Relaxed structures: In0.875Ga0.125As/Al0.5Ga0.5As0.5Sb0.5 on In0.375Al0.625As(001)

Each layer is strained to the substrate's lattice, and an alloy is one quasirandom cell.

A superlattice of the two layers (Al12As36Ga15In21Sb12), relaxed in r2SCAN:
96
Lattice="8.235 0 0 0 8.235 0 0 0 36.6434" pbc="T T T"
Ga 4.112 4.18 0.689
In 4.084 8.167 0.728
In 8.228 4.115 0.766
In 0.029 8.23 0.803
As 2.169 4.121 2.221
As 6.054 4.135 2.207
As 6.154 8.228 2.304
As 2.078 0.002 2.375
In 6.135 2.085 3.845
In 2.094 2.1 3.909
In 2.073 6.138 3.887
In 6.157 6.157 3.864
As 8.203 2.073 5.449
As 8.223 6.161 5.445
As 4.144 2.065 5.515
As 4.123 6.171 5.474
In 4.145 4.139 7.079
In 8.201 4.127 7.058
In 4.14 8.214 7.074
In 8.202 8.223 7.056
As 2.06 0.004 8.623
As 2.052 4.114 8.602
As 6.177 4.212 8.704
As 6.163 8.136 8.725
In 2.083 2.075 10.201
In 6.156 2.072 10.197
In 2.078 6.162 10.195
Ga 6.157 6.155 10.196
As 8.134 6.172 11.635
As 0 2.057 11.736
As 4.215 6.083 11.731
As 4.123 2.156 11.827
Ga 4.143 4.138 13.27
In 8.219 4.143 13.271
In 4.153 8.215 13.269
In 8.2 8.204 13.262
As 2.159 4.142 14.733
As 6.084 4.119 14.78
As 2.055 8.218 14.796
As 6.182 0.004 14.889
In 2.065 2.068 16.346
In 6.175 2.093 16.434
In 6.16 6.147 16.421
In 2.085 6.172 16.377
As 0.034 2.071 18.012
As 4.089 2.051 17.995
As 0.023 6.178 17.982
As 4.104 6.183 18.017
Ga 4.051 4.11 19.342
Ga 4.112 0.006 19.383
Ga 0.083 4.144 19.36
Al 0.013 8.224 19.375
As 2.079 4.143 20.797
As 2.067 8.219 20.776
As 6.172 8.216 20.771
Sb 6.171 4.126 20.858
Al 2.07 2.059 22.116
Al 2.139 6.188 22.207
Ga 6.175 1.926 22.263
Al 6.075 6.315 22.331
As 4.068 6.23 23.747
Sb 0.047 2.006 23.783
Sb 4.082 2.03 23.793
Sb 0.029 6.222 23.787
Ga 4.118 4.241 25.207
Al 8.23 4.111 25.32
Al 4.006 8.117 25.328
Al 0.134 8.23 25.461
Sb 2.098 4.144 26.864
Sb 6.133 4.156 26.877
As 2.112 8.184 26.886
Sb 6.148 8.203 26.873
Ga 2.163 1.951 28.304
Ga 6.057 2.056 28.415
Al 2.066 6.277 28.427
Ga 6.178 6.187 28.516
Sb 0.028 2.026 29.846
As 4.072 2.019 29.837
As 4.091 6.208 29.838
As 0.036 6.233 29.859
Ga 4.022 4.117 31.157
Ga 0.115 4.229 31.263
Ga 4.113 8.225 31.274
Al 0 8.128 31.423
Sb 6.146 4.145 32.676
As 2.11 4.161 32.693
As 2.116 8.19 32.74
As 6.113 8.184 32.743
Al 2.09 2.074 34.02
Ga 6.152 1.976 34.128
Al 2.2 6.159 34.175
Al 6.01 6.247 34.268
Sb 0.029 2.037 35.613
Sb 0.012 6.19 35.619
Sb 4.094 2.126 35.708
As 4.079 6.099 35.77
